Relaxed structures from a DFT study of one Cd atom on free-standing monolayer 1T-PtSe2 with one Se vacancy in the upper face

They can include metastable forms and reference structures, such as a clean host or a free molecule. Learned potentials proposed many of the starting structures, and made any amorphous part.

A slab (CdPt16Se31), relaxed in r2SCAN+rVV10:
48
Lattice="14.737 0 0 -7.3685 12.7626 0 0 0 17" pbc="T T F"
Se 3.803 2.198 7.025
Se 10.93 2.198 7.026
Se 7.366 8.372 7.032
Se 7.367 2.131 7.101
Se -1.842 5.316 7.116
Se 1.838 5.316 7.115
Se 5.527 5.318 7.103
Se 9.206 5.318 7.104
Se -3.689 8.514 7.119
Se -0.002 8.509 7.116
Se 3.685 8.515 7.119
Se -1.85 11.699 7.117
Se 1.845 11.699 7.118
Se -0.002 2.104 7.152
Se -5.55 11.709 7.156
Se 5.545 11.709 7.156
Pt 1.88 1.087 8.444
Pt 5.528 1.071 8.43
Pt 9.204 1.071 8.431
Pt 12.853 1.087 8.446
Pt -0.002 4.253 8.446
Pt 3.689 4.256 8.43
Pt 7.366 4.255 8.427
Pt 11.044 4.256 8.431
Pt -1.844 7.446 8.442
Pt 1.84 7.446 8.441
Pt 5.527 7.44 8.435
Pt 9.206 7.439 8.435
Pt -0.002 10.637 8.441
Pt -3.688 10.638 8.451
Pt 3.683 10.638 8.452
Pt 7.366 10.59 8.452
Se 3.686 0.007 9.771
Se 7.366 0 9.769
Se 11.046 0.007 9.772
Se 1.846 3.193 9.768
Se 5.528 3.194 9.76
Se 9.204 3.194 9.76
Se 12.887 3.193 9.769
Se -3.684 6.382 9.771
Se -0.002 6.384 9.769
Se 3.68 6.382 9.77
Se 7.366 6.375 9.763
Se -1.841 9.572 9.771
Se 1.836 9.571 9.771
Se 5.525 9.568 9.775
Se 9.207 9.568 9.775
Cd -0.001 0.004 9.975

A slab (CdPt16Se31), relaxed in r2SCAN+rVV10:
48
Lattice="14.737 0 0 -7.3685 12.7626 0 0 0 17" pbc="T T F"
Cd 14.735 0.001 6.127
Se -0.002 2.155 8.086
Se -5.505 11.687 8.086
Se 5.501 11.687 8.086
Se 7.366 2.139 8.219
Se 3.726 2.153 8.172
Se 11.007 2.154 8.172
Se -1.841 5.318 8.203
Se 1.837 5.318 8.202
Se 5.534 5.313 8.219
Se 9.199 5.313 8.219
Se -3.686 8.513 8.203
Se -0.002 8.51 8.195
Se 3.681 8.513 8.203
Se 7.366 8.459 8.172
Se -1.847 11.698 8.202
Se 1.843 11.698 8.203
Pt 1.807 1.046 9.365
Pt 12.925 1.046 9.366
Pt 7.366 10.674 9.366
Pt 5.502 1.063 9.53
Pt 9.231 1.063 9.53
Pt 3.669 4.237 9.53
Pt 11.063 4.237 9.53
Pt -0.002 4.257 9.523
Pt -1.846 7.445 9.518
Pt 1.841 7.445 9.518
Pt 5.534 7.466 9.53
Pt 9.199 7.466 9.53
Pt -3.685 10.636 9.523
Pt -0.002 10.638 9.518
Pt 3.681 10.636 9.523
Pt 7.366 4.255 9.557
Se 3.582 0.018 10.795
Se 7.366 0.004 10.842
Se 11.151 0.017 10.796
Se 1.804 3.097 10.795
Se 12.929 3.097 10.795
Se 3.685 6.381 10.842
Se 11.048 6.381 10.842
Se 5.588 9.652 10.795
Se 9.144 9.652 10.795
Se 5.514 3.186 10.873
Se 9.219 3.186 10.873
Se -0.002 6.433 10.872
Se 7.366 6.395 10.873
Se -1.8 9.548 10.872
Se 1.796 9.548 10.872

A slab (CdPt16Se31), relaxed in r2SCAN+rVV10:
48
Lattice="14.737 0 0 -7.3685 12.7626 0 0 0 17" pbc="T T F"
Se -0.18 2.315 6.894
Se -5.456 11.452 6.893
Se 10.888 2.192 6.967
Se -1.871 5.301 7.021
Se 7.341 8.336 6.966
Se -3.715 8.495 7.021
Se 5.503 11.688 6.96
Se 9.133 5.275 7.053
Se 0.001 8.511 7.067
Se 3.675 8.494 7.069
Se 1.823 11.702 7.069
Se 7.268 2.12 7.181
Se 5.468 5.237 7.181
Se 1.87 5.313 7.174
Se -1.834 11.729 7.174
Se 3.456 1.998 7.75
Pt 12.811 1.101 8.213
Pt 7.357 10.547 8.212
Pt -1.865 7.434 8.348
Pt 9.203 1.059 8.407
Pt 11.022 4.24 8.365
Pt -0.052 4.304 8.414
Pt 5.517 7.443 8.407
Pt 9.181 7.428 8.365
Pt 1.837 7.467 8.428
Pt -3.669 10.569 8.414
Pt 0.015 10.623 8.428
Pt 3.692 10.642 8.356
Cd 0.68 0.394 8.526
Pt 7.347 4.244 8.483
Pt 5.56 1.008 8.634
Pt 3.651 4.315 8.634
Se 11.123 0.014 9.645
Se 5.571 9.629 9.645
Se 12.857 3.141 9.653
Se -0.048 6.432 9.738
Se 11.04 6.376 9.684
Se -1.824 9.508 9.737
Se 1.871 9.591 9.736
Se 9.147 9.566 9.652
Se 9.223 3.182 9.752
Se 7.365 6.4 9.752
Se 3.69 6.501 9.811
Se 0.104 12.711 9.811
Pt 2.588 1.497 9.93
Se 5.564 3.215 9.943
Se 1.671 3.67 10.107
Se -3.358 12.378 10.106

A slab (CdPt16Se31), relaxed in r2SCAN+rVV10:
48
Lattice="14.737 0 0 -7.3685 12.7626 0 0 0 17" pbc="T T F"
Cd 1.926 1.116 6.875
Se -0.377 2.345 6.992
Se 4.148 2.397 6.997
Se -5.528 11.268 6.993
Se 5.536 11.707 7.335
Se 1.86 5.318 7.351
Se -1.846 5.352 7.433
Se -3.658 8.492 7.433
Se 0.001 8.511 7.42
Se 3.71 8.505 7.434
Se -1.835 11.718 7.351
Se 1.85 11.727 7.434
Se 7.446 2.136 7.468
Se 11.017 2.136 7.453
Se 9.228 5.33 7.469
Se 5.57 5.383 7.468
Se 7.356 8.477 7.453
Pt 12.999 1.02 8.636
Pt 0.022 4.218 8.64
Pt -3.707 10.677 8.64
Pt 7.381 10.751 8.637
Pt 5.498 1.092 8.657
Pt 3.692 4.219 8.658
Pt 1.851 7.435 8.723
Pt -0.006 10.651 8.722
Pt 3.71 10.653 8.715
Pt 9.238 1.064 8.814
Pt 11.094 4.236 8.784
Pt 7.394 4.271 8.788
Pt -1.834 7.452 8.773
Pt 5.538 7.472 8.814
Pt 9.213 7.493 8.784
Pt 1.21 0.701 9.442
Se 3.496 0.053 9.923
Se 1.791 3.004 9.923
Se -1.747 3.115 10.021
Se 5.505 3.18 10.033
Se 1.849 9.578 10.048
Se -5.547 9.696 10.021
Se 7.295 0.003 10.071
Se 9.239 3.199 10.125
Se 0.043 6.315 10.051
Se 3.648 6.319 10.071
Se -3.673 6.39 10.093
Se 7.388 6.405 10.125
Se -1.88 9.646 10.05
Se 5.598 9.71 10.056
Se 3.838 12.76 10.055

A slab (CdPt16Se31), relaxed in r2SCAN+rVV10:
48
Lattice="14.737 0 0 -7.3685 12.7626 0 0 0 17" pbc="T T F"
Cd 2.272 1.32 6.597
Se 4.398 2.541 7.126
Se 1.823 5.316 7.632
Se -1.857 11.686 7.632
Se -0.103 2.096 7.662
Se 10.967 2.146 7.726
Se 7.505 2.156 7.685
Se -1.858 5.308 7.715
Se 9.241 5.337 7.727
Se 5.617 5.425 7.685
Se 7.34 8.43 7.728
Se -3.703 8.504 7.716
Se -0.016 8.502 7.702
Se 3.681 8.497 7.74
Se -5.608 11.633 7.668
Se 1.828 11.705 7.74
Se 5.473 11.67 7.725
Pt 5.548 1.098 8.869
Pt 3.723 4.259 8.869
Pt 12.866 0.992 9
Pt 0.012 4.23 8.986
Pt 7.406 4.278 9.031
Pt -1.858 7.438 9.038
Pt 1.819 7.422 9.021
Pt -0.033 10.631 9.021
Pt 7.29 10.646 9.001
Pt -3.702 10.662 8.988
Pt 9.215 1.053 9.101
Pt 11.076 4.228 9.074
Pt 5.518 7.457 9.101
Pt 9.198 7.481 9.074
Pt 3.646 10.616 9.068
Pt 1.597 0.926 9.16
Se 3.61 0.078 10.219
Se 1.87 3.094 10.22
Se 5.518 3.188 10.244
Se 7.261 0.008 10.332
Se -0.009 6.329 10.33
Se 3.636 6.288 10.332
Se -1.894 9.594 10.331
Se -1.794 3.116 10.353
Se 9.214 3.197 10.402
Se -3.686 6.382 10.378
Se 7.374 6.384 10.403
Se 1.789 9.544 10.369
Se 5.523 9.628 10.401
Se -5.569 9.653 10.355
Se 3.731 12.736 10.399
